Relaxed structures from a DFT study of these cases:
- an O vacancy near the interface of amorphous Al2O3 on amorphous In3GaZn2O8
- an O vacancy with 2 N in place of 2 O beside it near the interface of amorphous Al2O3 on amorphous In3GaZn2O8

They can include metastable forms and reference structures, such as a clean host or a free molecule. Learned potentials proposed many of the starting structures, and made any amorphous part.

A periodic cell (Al52Ga10In30N2O155Zn20), relaxed in r2SCAN:
269
Lattice="11 0 0 0 11 0 0 0 26.1985" pbc="T T T"
O 0.333 10.066 0.215
O 7.542 9.468 0.251
In 8.224 3.516 0.416
O 5.533 7.15 0.607
In 2.546 3.757 0.651
Zn 6.963 0.234 0.848
Zn 3.596 0.35 0.788
O 9.219 5.181 1.009
Ga 5.724 5.265 1.058
In 3.468 7.458 1.119
In 9.4 9.115 1.093
O 5.969 3.191 1.166
O 1.324 7.736 1.168
O 3.848 5.224 1.424
In 0.085 6.037 1.433
Zn 0.038 2.439 1.645
O 9.172 2.243 1.721
O 3.272 9.684 1.74
O 3.29 2.055 1.903
Zn 1.34 9.728 1.962
O 1.03 3.998 2.275
O 5.848 0.117 2.439
O 9.459 7.487 2.398
O 0.866 0.805 2.562
O 8.836 10.539 2.556
Zn 8.455 5.738 2.724
In 5.316 2.124 2.815
O 6.523 5.649 2.753
O 3.96 7.28 3.172
Zn 4.137 5.215 3.43
Ga 10.309 0.116 3.501
Ga 2.339 1.564 3.462
Zn 8.862 2.763 3.541
O 0.588 6.536 3.615
O 0.226 9.462 3.606
In 4.303 9.494 3.559
O 7.151 1.995 3.937
O 9.443 4.535 4.025
Ga 10.197 7.747 4.114
O 4.711 3.55 4.212
O 6.159 8.96 4.229
In 7.27 10.735 4.164
O 3.598 0.435 4.255
In 0.654 4.467 4.326
Zn 2.332 7.151 4.304
O 10.025 1.529 4.582
In 6.423 6.922 4.577
O 2.67 5.319 4.831
O 1.785 2.615 4.861
O 8.541 7.18 4.986
O 2.964 8.777 5.189
Zn 1.181 9.521 5.342
In 6.323 2.93 5.629
O 8.86 10.216 5.562
O 6.858 5.048 5.675
O 10.86 8.143 5.871
Zn 4.33 0.544 6.044
O 6.372 0.539 6.003
In 8.974 5.008 6.085
In 3.152 3.906 6.186
O 0.131 4.899 6.309
O 5.146 6.972 6.274
In 9.139 1.093 6.477
Zn 1.204 1.603 6.474
O 4.54 2.408 6.624
O 8.115 3.002 6.752
In 8.882 8.47 6.827
O 1.258 10.695 6.82
Zn 0.392 6.63 7.055
In 3.908 8.343 7.101
Zn 5.868 5.526 7.311
O 10.627 2.092 7.363
O 9.358 6.507 7.605
O 4.313 10.377 7.63
O 2.145 2.832 7.716
O 1.823 7.82 7.807
O 7.146 8.816 7.945
In 6.457 10.852 8.027
O 4.175 4.732 8.069
Ga 0.955 9.53 8.175
O 8.377 0.651 8.434
In 4.005 2.577 8.706
O 10.196 9.213 8.681
In 7.834 2.877 8.896
O 6.833 4.891 8.905
O 5.97 1.817 8.974
In 0.354 3.037 9.02
Zn 8.659 5.688 9.216
O 4.357 8.096 9.243
O 9.527 3.994 9.503
Zn 2.339 7.58 9.74
O 1.859 9.664 9.799
In 6.542 8.218 9.862
In 3.979 10.177 9.888
In 4.835 5.204 10.019
O 3.279 1.149 10.059
O 10.976 1.288 10.15
O 6.088 10.271 10.18
In 9.262 0.246 10.268
O 1.868 3.779 10.295
O 8.494 7.325 10.326
Ga 10.122 8.206 10.258
O 0.477 7.005 10.409
Zn 1.516 0.393 10.676
O 4.589 3.311 10.838
O 8.004 1.851 10.928
Zn 5.976 1.688 10.955
O 3.123 6.292 11.017
O 5.99 6.527 11.07
Ga 2.921 2.742 11.508
In 1.189 5.392 11.478
O 9.93 9.63 11.481
O 3.709 9.539 12.021
Zn 7.938 6.571 12.071
In 4.449 7.487 12.187
O 2.066 1.294 12.326
O 10.941 3.739 12.262
In 9.054 2.9 12.406
O 7.973 4.755 12.545
O 6.225 8.538 12.574
O 5.421 1.188 12.716
Zn 5.574 10.315 12.85
O 2.605 4.024 12.961
O 10.017 1.072 13.235
Ga 9.936 9.151 13.312
O 8.745 7.767 13.374
Ga 0.791 1.198 13.606
Al 0.948 3.975 13.658
O 0.598 8.364 13.719
In 2.484 9.332 13.686
O 0.703 5.654 13.822
O 3.504 7.424 13.998
O 5.536 3.927 14.061
Al 7.259 4.46 14.122
Ga 6.053 2.111 14.162
N 7.882 2.656 14.325
Zn 3.808 4.636 14.3
In 6.991 8.163 14.491
O 1.393 10.834 14.618
O 0.893 2.671 14.747
O 6.361 10.201 14.717
Al 0.62 6.999 14.875
O 9.463 9.985 14.922
In 9.067 1.122 15.227
N 7.283 5.928 15.219
O 3.06 9.289 15.766
O 5.309 1.552 15.853
O 4.032 5.718 15.945
O 10.185 7.264 15.882
Al 3.606 7.562 15.883
O 1.866 6.761 16.094
O 5.53 7.691 16.067
Al 6.127 10.987 16.246
O 2.966 3.478 16.279
Al 8.644 6.479 16.329
Al 9.806 8.987 16.332
Al 1.845 10.457 16.325
Al 5.77 5.842 16.379
Al 1.191 2.58 16.521
O 10.362 2.041 16.721
Al 2.336 5.135 16.725
O 7.791 0.329 16.814
O 8.158 8.266 16.766
O 2.044 1.097 16.912
Al 4.535 2.817 16.902
O 0.306 9.699 17.006
O 0.617 4.255 17.06
O 5.743 4.138 17.169
O 8.871 5.084 17.398
O 5.474 9.85 17.445
Al 9.786 3.541 17.47
Al 6.498 8.285 17.523
O 8.041 2.832 17.884
O 3.784 7.711 17.907
O 6.666 6.367 17.966
Al 7.256 4.398 18.092
O 2.578 10.231 18.255
Al 7.893 1.171 18.364
O 4.217 1.999 18.425
Al 4.063 9.364 18.378
O 2.505 5.282 18.473
Al 2.543 1.119 18.728
Al 0.824 9.603 18.736
O 1.414 2.549 18.85
Al 2.674 6.929 19.011
Al 1.079 4.346 19.125
O 6.461 0.576 19.213
O 10.181 3.475 19.244
O 1.3 7.975 19.213
O 6.78 8.518 19.274
O 10.132 9.076 19.323
O 9.312 0.854 19.388
O 10.995 5.734 19.461
O 0.768 0.19 19.612
Al 10.869 1.822 19.578
Al 7.183 6.785 19.71
O 7.491 4.729 19.858
Al 10.637 7.422 19.947
Al 5.065 1.535 19.967
Al 9.404 5.02 20.023
O 8.894 6.795 20.053
O 4.5 9.346 20.171
Al 6.345 9.982 20.323
Al 9.45 10.337 20.305
O 3.349 0.883 20.403
O 3.401 6.762 20.597
O 1.798 4.314 20.936
O 5.894 6.374 20.874
O 5.89 2.829 20.972
O 7.939 10.191 21.101
O 0.398 1.898 21.317
Al 6.094 4.626 21.335
Al 4.797 7.757 21.333
O 5.536 0.358 21.417
Al 0.911 0.185 21.515
Al 3.764 10.483 21.506
O 2.044 9.828 21.573
O 9.806 4.629 21.689
Al 2.909 5.487 21.694
O 0.122 7.408 21.659
O 10.371 10.398 21.785
O 6.142 8.768 21.997
Al 1.337 3.089 22.123
O 4.331 4.555 22.223
Al 6.472 1.67 22.315
Al 1.671 8.153 22.424
Al 0.089 5.749 22.585
O 3.588 8.283 22.603
O 8.134 2.267 22.703
Al 7.521 9.559 22.693
O 7.148 4.841 22.835
O 1.864 6.303 22.854
O 2.733 2.394 23.015
Al 8.765 4.047 22.997
O 3.947 10.905 23.323
O 0.622 4.044 23.369
O 0.98 0.412 23.466
Al 4.11 3.379 23.53
O 8.941 8.884 23.511
Al 10.408 9.986 23.48
O 7.004 0.074 23.594
O 5.556 2.371 23.7
O 9.811 5.876 23.834
Al 2.618 0.849 23.908
O 0.711 8.799 23.884
O 4.967 6.433 24.048
Al 6.507 5.751 24.241
Al 4.108 7.901 24.228
Al 8.492 1.472 24.283
Al 5.38 10.795 24.377
Al 9.209 7.364 24.462
O 9.794 0.312 24.603
O 9.298 3.341 24.614
O 5.354 9.087 24.828
O 7.509 7.096 24.861
Al 0.018 3.866 24.994
O 3.974 3.381 25.307
Al 0.496 0.616 25.392
O 2.784 8.043 25.36
O 2.314 0.63 25.585
Al 5.651 2.577 25.614
O 6.545 4.588 25.574
Al 0.991 8.403 25.645
O 7.424 1.772 25.678
O 5.154 0.76 25.847
O 10.233 7.769 25.828
Al 6.516 8.206 25.843
O 0.418 2.342 25.879
O 0.989 4.968 25.978

A periodic cell (Al52Ga10In30N2O155Zn20, charge +2, net moment 2 μB), relaxed in r2SCAN:
269
Lattice="11 0 0 0 11 0 0 0 26.1985" pbc="T T T"
O 0.362 10.122 0.201
In 8.295 3.499 0.323
O 7.529 9.449 0.264
In 2.534 3.777 0.598
O 5.568 7.104 0.587
Zn 6.893 0.205 0.842
Zn 3.554 0.394 0.773
O 9.249 5.19 0.982
Ga 5.736 5.226 1.051
In 3.502 7.46 1.098
In 9.395 9.155 1.123
O 5.965 3.186 1.166
O 1.358 7.77 1.187
O 3.854 5.22 1.417
In 0.106 6.072 1.425
Zn 0.039 2.523 1.575
O 9.178 2.275 1.727
O 3.281 9.717 1.724
O 3.297 2.094 1.903
Zn 1.343 9.752 1.947
O 1.028 4.055 2.278
O 9.424 7.517 2.441
O 5.845 0.134 2.478
O 0.855 0.865 2.535
O 8.839 10.574 2.588
Zn 8.455 5.742 2.667
In 5.319 2.152 2.827
O 6.527 5.637 2.769
O 3.997 7.298 3.16
Ga 2.332 1.594 3.436
Zn 4.124 5.22 3.398
Ga 10.331 0.187 3.473
Zn 8.868 2.796 3.532
In 4.324 9.534 3.531
O 0.222 9.509 3.612
O 0.576 6.585 3.651
O 7.162 2.025 3.959
O 9.44 4.572 4.027
Ga 10.183 7.793 4.136
O 4.699 3.572 4.248
In 7.279 10.753 4.171
O 3.578 0.462 4.258
In 0.641 4.508 4.326
Zn 2.346 7.184 4.252
O 6.163 8.982 4.251
O 10.033 1.554 4.627
In 6.407 6.936 4.551
O 1.767 2.635 4.85
O 2.659 5.357 4.826
O 8.529 7.194 5.058
O 3 8.778 5.178
Zn 1.215 9.527 5.306
O 8.817 10.22 5.623
In 6.359 2.927 5.662
O 6.843 5.041 5.7
O 10.849 8.193 5.914
Zn 4.319 0.566 6.035
O 6.375 0.58 6.021
In 3.204 3.881 6.077
In 8.954 5.105 6.053
O 5.248 7.058 6.34
Zn 1.21 1.591 6.43
O 0.095 4.881 6.355
In 9.126 1.104 6.486
O 4.554 2.421 6.652
O 8.199 3.042 6.805
O 1.405 10.687 6.784
In 8.849 8.489 6.863
Zn 0.416 6.649 7.027
In 3.92 8.376 7.093
Zn 5.873 5.541 7.322
O 10.71 1.707 7.592
O 2.123 2.912 7.647
O 4.317 10.404 7.638
O 9.392 6.545 7.667
O 1.834 7.872 7.824
In 6.427 10.892 8.041
O 4.211 4.783 8.112
O 7.212 8.895 8.124
Ga 0.955 9.586 8.145
O 8.337 0.692 8.454
In 3.967 2.665 8.707
O 10.202 9.34 8.787
In 7.805 2.872 8.91
In 0.375 3.066 8.924
O 6.896 4.898 8.941
O 5.931 1.86 8.961
Zn 8.684 5.712 9.237
O 4.385 8.19 9.327
O 9.564 3.982 9.711
Zn 2.407 7.651 9.722
O 1.802 9.805 9.796
In 3.918 10.264 9.85
In 4.959 5.232 10.039
In 6.599 8.358 10.04
O 3.207 1.23 10.063
In 9.279 0.197 10.218
O 1.843 3.671 10.294
Ga 10.189 8.208 10.283
O 6.008 10.415 10.261
O 0.593 7.069 10.441
O 8.564 7.318 10.422
O 10.805 1.551 10.486
Zn 1.413 0.524 10.663
O 4.611 3.353 10.824
Zn 5.995 1.692 10.944
O 7.995 1.837 10.943
O 3.235 6.317 10.97
O 6.082 6.553 11.173
In 1.376 5.372 11.338
Ga 3.002 2.706 11.546
O 9.963 9.584 11.584
In 9.487 3.051 11.833
O 3.594 9.537 12.041
Zn 7.961 6.408 12.076
In 4.492 7.575 12.149
O 1.996 1.343 12.352
O 10.972 4.369 12.548
O 8.059 4.553 12.536
O 6.212 8.745 12.52
O 5.123 1.331 12.655
Zn 5.35 10.454 12.773
O 2.645 4.136 12.884
O 9.935 1.42 13.288
Ga 9.928 8.896 13.334
O 8.601 7.607 13.481
Ga 0.732 1.189 13.644
In 2.333 9.185 13.632
Al 1.127 4.028 13.815
O 0.542 8.015 13.778
O 3.506 7.25 13.944
O 5.444 4.047 13.959
Al 7.209 4.335 14.034
Zn 3.833 5.149 14.058
Ga 5.687 2.167 14.161
N 7.563 2.543 14.546
In 7.044 8.596 14.461
O 1.171 10.671 14.534
O 6.224 10.475 14.639
O 0.988 2.615 14.756
O 9.345 9.882 14.834
O 1.267 5.343 14.896
In 9.026 1.112 15.219
Al 0.669 6.948 15.221
N 7.314 5.659 15.344
O 3.104 9.335 15.6
O 5.153 1.632 15.892
Al 3.644 7.619 15.921
O 5.63 7.661 15.879
O 3.986 5.759 15.962
O 10.133 7.232 16.031
Al 6.036 0.1 16.257
Al 9.752 8.996 16.345
Al 1.82 10.418 16.257
O 2.861 3.481 16.389
Al 5.702 5.795 16.425
O 1.931 7.087 16.419
Al 8.56 6.496 16.479
Al 1.182 2.572 16.569
Al 2.22 5.176 16.58
O 10.306 2.017 16.661
O 8.074 8.309 16.68
O 7.743 0.292 16.782
O 1.999 1.038 16.866
Al 4.394 2.868 16.987
O 0.27 9.688 16.957
O 5.669 4.143 17.246
O 0.494 4.209 17.169
O 8.785 5.003 17.386
O 5.428 9.852 17.354
Al 9.766 3.495 17.496
Al 6.423 8.292 17.487
O 7.985 2.742 17.855
O 6.698 6.418 17.887
O 3.974 7.732 17.889
Al 7.222 4.284 18.122
O 2.566 10.158 18.179
Al 7.867 1.091 18.371
O 4.152 1.942 18.45
O 2.478 5.284 18.368
Al 4.09 9.395 18.414
Al 2.473 1.045 18.726
Al 0.814 9.559 18.697
O 1.354 2.496 18.797
Al 2.706 6.925 18.878
Al 1.096 4.33 19.059
O 6.417 0.513 19.204
O 1.313 7.94 19.177
O 6.769 8.528 19.229
O 10.07 3.405 19.288
O 10.128 9.03 19.282
O 9.302 0.774 19.362
O 10.98 5.669 19.488
O 0.785 0.154 19.572
Al 10.834 1.787 19.584
Al 7.177 6.79 19.675
O 7.457 4.702 19.842
Al 10.655 7.375 19.924
Al 5.012 1.478 19.97
O 8.888 6.765 19.982
Al 9.387 4.981 20.054
O 4.503 9.335 20.175
Al 9.448 10.27 20.303
O 3.315 0.799 20.406
Al 6.345 9.945 20.356
O 3.422 6.745 20.494
O 1.836 4.253 20.848
O 5.899 6.36 20.831
O 5.86 2.8 20.926
O 7.944 10.152 21.116
O 0.404 1.866 21.298
Al 6.059 4.611 21.303
Al 4.789 7.72 21.298
O 5.522 0.326 21.436
Al 0.923 0.156 21.5
Al 3.742 10.412 21.544
Al 2.917 5.463 21.583
O 0.099 7.39 21.643
O 2.025 9.778 21.561
O 9.723 4.665 21.757
O 10.386 10.361 21.765
O 6.153 8.725 21.961
Al 1.367 3.067 22.076
O 4.33 4.543 22.17
Al 6.406 1.673 22.271
Al 1.664 8.124 22.403
Al 0.124 5.742 22.578
O 3.61 8.277 22.57
O 8.099 2.129 22.687
Al 7.538 9.471 22.698
O 7.12 4.763 22.8
O 1.909 6.294 22.756
Al 8.673 3.855 22.923
O 2.76 2.373 22.968
O 0.676 4.051 23.3
O 3.924 10.87 23.35
O 0.981 0.39 23.454
Al 4.108 3.387 23.507
O 8.979 8.838 23.508
Al 10.444 9.963 23.472
O 7.01 10.968 23.646
O 5.548 2.352 23.68
Al 2.609 0.863 23.904
O 0.728 8.765 23.883
O 10.129 5.933 24.022
O 5.004 6.404 24.012
Al 8.336 1.217 24.244
Al 6.537 5.704 24.222
Al 4.119 7.856 24.201
Al 5.356 10.741 24.398
Al 9.291 7.351 24.51
O 9.78 0.275 24.582
O 9.259 3.481 24.558
O 7.568 7.042 24.835
O 5.372 9.031 24.814
Al 10.956 4.093 24.902
O 3.986 3.393 25.282
O 2.805 8.03 25.348
Al 0.458 0.705 25.374
O 2.283 0.765 25.586
Al 5.657 2.587 25.605
O 6.552 4.541 25.555
O 7.42 1.743 25.666
Al 1.012 8.431 25.655
O 5.147 0.743 25.848
O 0.333 2.455 25.81
Al 6.552 8.156 25.819
O 10.242 7.831 25.903
O 1.036 5.035 25.969

A periodic cell (Al52Ga10In30N2O155Zn20, charge +2, net moment 2 μB), relaxed in r2SCAN:
269
Lattice="11 0 0 0 11 0 0 0 26.1985" pbc="T T T"
O 0.333 10.114 0.214
O 7.526 9.457 0.27
In 8.249 3.504 0.358
In 2.522 3.788 0.604
O 5.54 7.118 0.558
Zn 6.89 0.213 0.836
Zn 3.536 0.398 0.768
Ga 5.722 5.247 1.041
O 9.225 5.189 0.976
In 3.485 7.473 1.103
In 9.393 9.155 1.117
O 5.963 3.203 1.167
O 1.343 7.77 1.183
O 3.843 5.231 1.413
In 0.085 6.075 1.416
Zn 0.031 2.518 1.595
O 9.17 2.273 1.73
O 3.272 9.722 1.726
O 3.291 2.1 1.895
Zn 1.337 9.753 1.951
O 1.021 4.057 2.275
O 9.433 7.513 2.429
O 5.846 0.139 2.475
O 0.855 0.862 2.539
O 8.841 10.573 2.588
Zn 8.446 5.751 2.67
In 5.313 2.154 2.825
O 6.516 5.661 2.756
O 4 7.306 3.156
Ga 2.332 1.6 3.434
Zn 4.135 5.234 3.397
Ga 10.328 0.184 3.481
Zn 8.871 2.805 3.536
In 4.33 9.546 3.525
O 0.584 6.589 3.646
O 0.223 9.508 3.608
O 7.163 2.034 3.95
O 9.444 4.584 4.019
Ga 10.189 7.795 4.127
O 3.593 0.481 4.248
O 4.704 3.582 4.242
In 7.282 10.761 4.167
In 0.649 4.517 4.324
Zn 2.353 7.193 4.255
O 6.164 8.992 4.254
O 10.048 1.571 4.617
In 6.41 6.949 4.556
O 1.776 2.647 4.846
O 2.668 5.367 4.826
O 8.534 7.207 5.044
O 3.012 8.792 5.17
Zn 1.222 9.531 5.299
O 8.839 10.236 5.603
In 6.367 2.935 5.657
O 6.846 5.053 5.69
O 10.86 8.198 5.901
Zn 4.325 0.575 6.03
O 6.382 0.589 6.013
In 8.961 5.115 6.045
In 3.217 3.89 6.074
O 5.241 7.057 6.34
Zn 1.223 1.604 6.427
O 0.106 4.885 6.352
In 9.144 1.119 6.475
O 4.564 2.428 6.648
O 8.212 3.055 6.79
O 1.431 10.702 6.765
In 8.866 8.509 6.856
Zn 0.425 6.659 7.017
In 3.935 8.398 7.09
Zn 5.882 5.547 7.321
O 10.727 1.709 7.594
O 2.138 2.924 7.645
O 9.403 6.556 7.64
O 4.324 10.42 7.636
O 1.853 7.89 7.802
In 6.438 10.904 8.034
O 4.232 4.777 8.124
O 7.212 8.902 8.095
Ga 0.982 9.61 8.134
O 8.348 0.705 8.428
In 3.981 2.666 8.707
O 10.225 9.353 8.745
In 7.82 2.885 8.9
In 0.393 3.092 8.911
O 6.924 4.9 8.92
O 5.943 1.877 8.964
Zn 8.708 5.726 9.215
O 4.391 8.219 9.355
O 9.589 4.004 9.689
Zn 2.417 7.648 9.69
O 1.819 9.825 9.789
In 3.942 10.29 9.863
In 5.002 5.199 10.047
In 6.632 8.377 10.033
O 3.215 1.249 10.07
In 9.312 0.232 10.18
O 6.043 10.439 10.233
O 1.859 3.699 10.294
Ga 10.217 8.247 10.266
O 0.606 7.083 10.411
O 8.594 7.354 10.363
O 10.834 1.589 10.474
Zn 1.425 0.542 10.663
O 8.025 1.852 10.911
O 4.633 3.338 10.867
O 3.242 6.303 10.933
Zn 6.024 1.667 10.955
O 6.111 6.549 11.134
In 1.378 5.398 11.341
Ga 2.99 2.742 11.547
O 10.033 9.666 11.524
In 9.508 3.061 11.816
Zn 8.032 6.419 12.017
In 4.48 7.603 12.043
O 3.647 9.595 12.025
O 2.014 1.361 12.365
O 10.994 4.377 12.542
O 8.076 4.557 12.469
O 6.216 8.711 12.468
O 5.292 1.309 12.732
O 2.664 4.156 12.915
Zn 5.463 10.433 12.877
O 9.943 1.44 13.274
O 8.695 7.717 13.302
Ga 9.96 9.021 13.298
In 2.351 9.31 13.566
Ga 0.734 1.23 13.653
O 0.598 8.105 13.688
Al 1.133 4.051 13.828
O 3.56 7.253 13.879
O 5.509 4.106 14.019
Al 7.258 4.459 14.005
Zn 3.894 5.15 14.083
Ga 5.782 2.243 14.207
In 6.936 8.231 14.409
O 1.194 10.722 14.548
N 7.647 2.668 14.587
O 6.237 10.214 14.717
O 0.961 2.645 14.783
O 9.429 9.967 14.828
O 1.214 5.389 14.886
N 7.507 6.085 14.89
Al 0.687 7.032 15.123
In 9.035 1.133 15.219
O 3.142 9.368 15.538
Al 3.584 7.622 15.713
O 5.196 1.635 15.907
O 10.155 7.29 15.917
O 3.814 5.763 15.973
O 5.514 7.588 16.057
Al 6.027 0.03 16.245
Al 8.614 6.517 16.333
Al 9.759 9.031 16.303
Al 1.836 10.398 16.264
O 2.816 3.482 16.417
O 1.903 7.201 16.358
Al 1.162 2.564 16.609
Al 2.103 5.192 16.571
O 10.282 2.032 16.701
O 8.12 8.297 16.704
O 7.719 0.319 16.775
O 1.988 1.015 16.893
Al 4.356 2.867 17.003
O 0.27 9.69 16.958
Al 5.111 6.05 17.125
O 0.455 4.24 17.157
O 8.728 5.051 17.289
O 5.492 4.269 17.413
O 5.418 9.814 17.401
Al 9.709 3.539 17.468
Al 6.518 8.336 17.499
O 7.907 2.814 17.833
O 6.662 6.417 17.994
O 4.033 7.503 18.045
Al 7.169 4.396 18.096
O 2.583 10.062 18.148
Al 7.829 1.147 18.351
O 2.421 5.287 18.368
Al 4.092 9.265 18.427
O 4.125 1.926 18.456
Al 2.46 1.023 18.729
Al 0.803 9.543 18.686
O 1.335 2.507 18.77
Al 2.639 6.873 19.006
Al 1.031 4.329 19.063
O 6.407 0.53 19.207
O 1.292 7.937 19.213
O 9.277 0.792 19.333
O 10.053 3.428 19.259
O 6.805 8.554 19.252
O 10.116 9.036 19.296
O 0.796 0.158 19.527
Al 10.81 1.79 19.539
O 10.935 5.691 19.472
Al 7.179 6.824 19.747
O 7.463 4.708 19.849
Al 4.992 1.468 19.974
Al 10.622 7.388 19.959
Al 9.359 4.987 20.074
O 8.873 6.782 20.083
O 4.492 9.287 20.189
Al 9.412 10.288 20.287
O 3.29 0.774 20.407
Al 6.329 9.957 20.36
O 3.375 6.718 20.594
O 5.866 6.346 20.841
O 5.842 2.784 20.944
O 1.785 4.271 20.876
O 7.922 10.192 21.128
O 0.384 1.861 21.259
Al 6.05 4.591 21.31
O 5.493 0.307 21.431
Al 4.78 7.701 21.36
Al 0.913 0.152 21.463
O 1.996 9.763 21.548
Al 3.72 10.381 21.547
Al 2.882 5.435 21.673
O 0.104 7.366 21.666
O 10.37 10.369 21.739
O 9.737 4.639 21.755
O 6.161 8.714 21.975
Al 1.322 3.052 22.08
O 4.314 4.519 22.199
Al 6.409 1.636 22.282
Al 1.649 8.12 22.425
Al 0.104 5.725 22.609
O 3.589 8.318 22.59
O 8.091 2.157 22.666
Al 7.527 9.504 22.71
O 7.114 4.778 22.803
O 1.885 6.288 22.839
Al 8.667 3.877 22.929
O 2.726 2.361 22.965
O 0.646 4.026 23.325
O 3.907 10.875 23.349
O 0.953 0.389 23.429
Al 4.09 3.346 23.51
O 8.97 8.859 23.509
Al 10.434 9.99 23.454
O 6.996 0.019 23.627
O 5.533 2.326 23.687
Al 2.577 0.845 23.891
O 5 6.457 23.948
O 0.709 8.78 23.887
O 10.036 5.894 24.008
Al 6.516 5.73 24.21
Al 4.113 7.898 24.215
Al 8.38 1.324 24.256
Al 5.349 10.781 24.392
Al 9.269 7.358 24.499
O 9.771 0.294 24.582
O 9.238 3.386 24.56
O 7.546 7.064 24.834
O 5.368 9.07 24.818
Al 10.936 4.031 24.928
O 3.966 3.385 25.284
Al 0.439 0.688 25.387
O 2.794 8.05 25.353
O 6.523 4.562 25.543
O 2.26 0.727 25.574
Al 5.639 2.588 25.61
O 7.4 1.754 25.676
Al 0.995 8.433 25.654
O 0.332 2.433 25.831
Al 6.541 8.18 25.817
O 5.131 0.755 25.86
O 10.234 7.814 25.892
O 1.001 5.019 25.966
